Relaxed structures from a DFT study of the bcc W(110) / 7 atomic planes of N-terminated rock-salt TiN(111) / fcc Cu(111) junction

They can include metastable forms and reference structures, such as a clean host or a free molecule. Learned potentials proposed many of the starting structures, and made any amorphous part.

One of the parted halves (N36Ti27W49), relaxed in r2SCAN with the first 20 atoms held:
112
Lattice="5.156 0 0 -2.4586 13.3254 0 0 0 41" pbc="T T F"
W 3.744 0.666 6.5
W 0.92 1.999 6.5
W 3.252 3.331 6.5
W 0.429 4.664 6.5
W 2.761 5.996 6.5
W -0.063 7.329 6.5
W 2.269 8.662 6.5
W -0.555 9.994 6.5
W 1.777 11.327 6.5
W -1.047 12.659 6.5
W 0 0 8.771
W 2.332 1.333 8.771
W -0.492 2.665 8.771
W 1.84 3.998 8.771
W -0.983 5.33 8.771
W 1.349 6.663 8.771
W -1.475 7.995 8.771
W 0.857 9.328 8.771
W -1.967 10.66 8.771
W 0.365 11.993 8.771
W 3.753 0.654 11.03
W 0.916 1.997 11.024
W 3.244 3.334 11.027
W 0.415 4.668 11.038
W 2.744 6.006 11.039
W -0.076 7.339 11.045
W 1.794 11.316 11.048
W -1.03 12.641 11.036
W 2.267 8.667 11.054
W -0.546 9.992 11.057
W 2.363 1.325 13.255
W 4.635 2.666 13.298
W 1.773 4.005 13.294
W 4.098 5.335 13.285
W 1.285 6.658 13.302
W 3.642 7.981 13.33
W 0.859 9.315 13.345
W -1.922 10.656 13.343
W 0.436 11.993 13.314
W -2.393 13.322 13.275
W 4.503 1.033 15.643
W 2.209 5.53 15.64
W -0.379 6.998 15.626
W 2.136 8.461 15.62
W -0.532 9.917 15.611
W 1.953 11.388 15.596
W -0.662 12.869 15.6
W 2.074 2.548 15.652
W -0.413 4.051 15.656
N 1.099 1.111 16.928
N -1.416 11.417 16.936
N 1.156 12.917 16.916
N 3.768 2.617 16.964
N 1.264 4.089 16.979
N 3.879 5.549 16.979
N 1.299 7 16.973
N -1.317 8.461 16.969
N 1.204 9.935 16.957
Ti 2.088 11.435 18.349
Ti -0.476 12.927 18.345
Ti 4.587 1.096 18.36
Ti 2.043 2.584 18.371
Ti -0.502 4.061 18.379
Ti 2.094 5.531 18.379
Ti -0.479 7 18.374
Ti 2.097 8.471 18.367
Ti -0.49 9.95 18.361
N 2.872 1.078 19.527
N 0.322 2.559 19.54
N 2.927 4.042 19.55
N 0.376 8.488 19.544
N 2.952 9.967 19.535
N 0.378 11.446 19.526
N -2.188 12.924 19.522
N 0.368 5.525 19.554
N 2.954 7.007 19.552
Ti 1.161 1.074 20.776
Ti 3.762 2.555 20.788
Ti 1.201 4.037 20.795
Ti 3.793 5.521 20.795
Ti 1.226 7.002 20.793
Ti -1.346 8.483 20.792
Ti 1.238 9.965 20.781
Ti -1.332 11.444 20.773
Ti 1.261 12.92 20.771
N 4.598 1.076 21.915
N 2.04 2.556 21.922
N -0.52 4.038 21.928
N 2.073 5.522 21.93
N -0.493 7.006 21.929
N 2.094 8.488 21.923
N -0.477 9.968 21.918
N 2.111 11.447 21.913
N -0.454 12.923 21.911
Ti 2.876 1.093 23.456
Ti 0.314 2.574 23.464
Ti 2.908 4.054 23.47
Ti 0.343 5.535 23.472
Ti 2.933 7.016 23.472
Ti 0.366 8.497 23.466
Ti 2.955 9.978 23.459
Ti 0.388 11.458 23.454
Ti -2.177 12.938 23.453
N 1.161 1.083 24.229
N 3.755 2.563 24.235
N 1.192 4.045 24.24
N 3.784 5.528 24.243
N 1.218 7.011 24.241
N -1.349 8.493 24.238
N 1.24 9.973 24.232
N -1.326 11.452 24.227
N 1.266 12.93 24.226

One of the parted halves (Cu60), relaxed in r2SCAN with the first 24 atoms held:
60
Lattice="5.156 0 0 -2.4586 13.3254 0 0 0 41" pbc="T T F"
Cu 1.691 0.528 32.146
Cu 4.269 0.528 32.146
Cu 0.422 2.749 32.146
Cu 3 2.749 32.146
Cu -0.847 4.97 32.146
Cu 1.731 4.97 32.146
Cu 0.462 7.191 32.146
Cu 3.04 7.191 32.146
Cu -0.808 9.412 32.146
Cu 1.771 9.412 32.146
Cu -2.077 11.633 32.146
Cu 0.501 11.633 32.146
Cu 0.399 1.263 34.185
Cu 2.977 1.263 34.185
Cu 1.708 3.484 34.185
Cu 4.286 3.484 34.185
Cu 0.439 5.705 34.185
Cu 3.017 5.705 34.185
Cu -0.831 7.926 34.185
Cu 1.747 7.926 34.185
Cu 0.478 10.146 34.185
Cu 3.056 10.146 34.185
Cu -0.791 12.367 34.185
Cu 1.787 12.367 34.185
Cu 1.717 0.545 26.058
Cu 4.294 0.545 26.059
Cu 0.448 2.766 26.057
Cu 3.023 2.765 26.057
Cu -0.821 4.988 26.055
Cu 1.755 4.988 26.056
Cu 0.487 7.208 26.055
Cu 3.063 7.208 26.057
Cu -0.782 9.429 26.057
Cu 1.793 9.428 26.055
Cu -2.051 11.65 26.057
Cu 0.525 11.649 26.057
Cu 0.43 1.282 28.074
Cu 3.008 1.284 28.075
Cu 1.738 3.505 28.074
Cu 4.317 3.505 28.073
Cu 0.47 5.726 28.072
Cu 3.047 5.725 28.073
Cu -0.801 7.944 28.073
Cu 1.776 7.946 28.073
Cu 0.507 10.166 28.073
Cu 3.085 10.165 28.073
Cu -0.761 12.387 28.074
Cu 1.816 12.386 28.074
Cu 1.713 2.016 30.111
Cu 4.292 2.016 30.111
Cu 0.445 4.238 30.11
Cu 3.022 4.237 30.11
Cu -0.824 6.457 30.11
Cu 1.753 6.459 30.11
Cu 0.483 8.679 30.11
Cu 3.061 8.679 30.11
Cu -0.786 10.899 30.109
Cu 1.791 10.9 30.111
Cu -2.055 13.119 30.111
Cu 0.523 13.12 30.111
